Relaxed surfaces of Ta4Nb2C5 (C2/m)

Miller indices refer to the conventional cell with roughly a = 5.5 Å, b = 9.5 Å, c = 5.5 Å, beta = 109.6°. A slab's termination, or an adsorbate's site, needn't be the most stable one. Unless it was free, the lattice is the bulk crystal's, which may come from another functional.

A (10-1) slab (20 C, 8 Nb and 16 Ta atoms), relaxed in r2SCAN:
44
Lattice="6.3022 0 0 0 9.441 0 0 0 21.7694" pbc="T T F"
C 1.584 4.721 7.426
C 1.575 1.601 7.514
C 4.727 1.652 7.45
C 1.575 7.84 7.514
C 4.727 7.789 7.45
Nb 3.172 0 7.679
Nb 6.272 0 7.691
Ta 0.069 3.077 7.677
Ta 3.081 3.053 7.681
Ta 0.069 6.364 7.677
Ta 3.081 6.388 7.681
C 3.148 3.132 9.746
C 6.301 3.089 9.75
Nb 1.581 4.721 9.737
C 3.148 6.309 9.746
C 6.301 6.352 9.75
C 0.002 0 9.756
Ta 1.573 1.572 9.842
Ta 4.719 1.576 9.799
Ta 1.573 7.869 9.842
Ta 4.719 7.865 9.799
Nb 4.732 4.721 9.872
Nb 6.293 0 11.897
Ta 3.15 3.148 11.927
Ta 3.15 6.293 11.927
Nb 3.143 0 12.033
C 1.575 1.589 12.023
C 4.724 1.632 12.019
Ta 0.004 3.144 11.97
C 4.721 4.721 12.014
Ta 0.004 6.297 11.97
C 4.724 7.809 12.019
C 1.575 7.852 12.023
Ta 4.654 1.643 14.092
Ta 1.642 1.667 14.089
Nb 1.551 4.721 14.091
Nb 4.754 4.721 14.078
Ta 1.642 7.774 14.089
Ta 4.654 7.798 14.092
C 3.139 0 14.344
C 3.148 3.12 14.255
C 6.298 3.068 14.319
C 3.148 6.321 14.255
C 6.298 6.373 14.319

A (10-1) slab with H added as an adsorbate (20 C, 1 H, 8 Nb and 16 Ta atoms), relaxed in r2SCAN with the first 22 atoms held:
45
Lattice="6.3022 0 0 0 9.441 0 0 0 21.7694" pbc="T T F"
C 4.727 1.652 6.2
C 1.584 4.721 6.176
C 4.727 7.789 6.2
C 1.575 1.601 6.264
C 1.575 7.84 6.264
Nb 3.172 0 6.429
Nb 6.272 0 6.441
Ta 0.069 3.077 6.427
Ta 3.081 3.053 6.431
Ta 0.069 6.364 6.427
Ta 3.081 6.388 6.431
C 0.002 0 8.506
Ta 4.719 1.576 8.549
C 3.148 3.132 8.496
C 6.301 3.089 8.5
Nb 1.581 4.721 8.487
C 3.148 6.309 8.496
C 6.301 6.352 8.5
Ta 4.719 7.865 8.549
Ta 1.573 1.572 8.592
Nb 4.732 4.721 8.622
Ta 1.573 7.869 8.592
Nb 6.292 0 10.648
Ta 0.004 3.145 10.715
Ta 3.148 3.152 10.676
Ta 0.004 6.296 10.715
Ta 3.148 6.289 10.676
Nb 3.14 0 10.776
C 1.575 1.59 10.776
C 4.724 1.632 10.772
C 4.721 4.721 10.765
C 4.724 7.81 10.772
C 1.575 7.851 10.776
Ta 4.661 1.637 12.84
Ta 1.645 1.671 12.837
Nb 4.753 4.721 12.828
Ta 1.645 7.77 12.837
Ta 4.661 7.804 12.84
H 6.206 0 12.905
Nb 1.55 4.721 12.854
C 3.146 3.128 13.005
C 3.146 6.313 13.005
C 3.129 0 13.087
C 6.3 3.076 13.064
C 6.3 6.365 13.064

A (10-1) slab with H added as an adsorbate (20 C, 1 H, 8 Nb and 16 Ta atoms), relaxed in r2SCAN with the first 22 atoms held:
45
Lattice="6.3022 0 0 0 9.441 0 0 0 21.7694" pbc="T T F"
C 4.727 1.652 6.2
C 1.584 4.721 6.176
C 4.727 7.789 6.2
C 1.575 1.601 6.264
C 1.575 7.84 6.264
Nb 3.172 0 6.429
Nb 6.272 0 6.441
Ta 0.069 3.077 6.427
Ta 3.081 3.053 6.431
Ta 0.069 6.364 6.427
Ta 3.081 6.388 6.431
C 0.002 0 8.506
Ta 4.719 1.576 8.549
C 3.148 3.132 8.496
C 6.301 3.089 8.5
Nb 1.581 4.721 8.487
C 3.148 6.309 8.496
C 6.301 6.352 8.5
Ta 4.719 7.865 8.549
Ta 1.573 1.572 8.592
Nb 4.732 4.721 8.622
Ta 1.573 7.869 8.592
Nb 6.283 0 10.636
Ta 6.287 3.134 10.716
Ta 3.15 3.151 10.676
Ta 3.15 6.29 10.676
Ta 6.287 6.307 10.716
Nb 3.14 0 10.788
C 1.575 1.591 10.773
C 4.721 1.628 10.785
C 4.72 4.721 10.768
C 4.721 7.813 10.785
C 1.575 7.85 10.773
Ta 1.64 1.694 12.831
Nb 4.751 4.721 12.833
Ta 1.64 7.747 12.831
Ta 4.677 1.587 12.875
Nb 1.535 4.721 12.877
Ta 4.677 7.854 12.874
C 3.021 0 13.046
C 3.15 3.118 13.005
C 3.15 6.323 13.005
C 6.295 3.083 13.073
C 6.295 6.358 13.073
H 5.487 0 13.788
